Relaxed crystal structures

Au2GaAlS4 (I-4), relaxed in HSE06:
{"group": "I-4", "cell": {"a": 5.64, "c": 10.603}, "sites": [["Au", "2a", 0, 0, 0], ["Au", "2c", 0, 0.5, 0.25], ["Ga", "2b", 0, 0, 0.5], ["Al", "2d", 0, 0.5, 0.75], ["S", "8g", 0.2139, 0.2519, 0.6261]]}
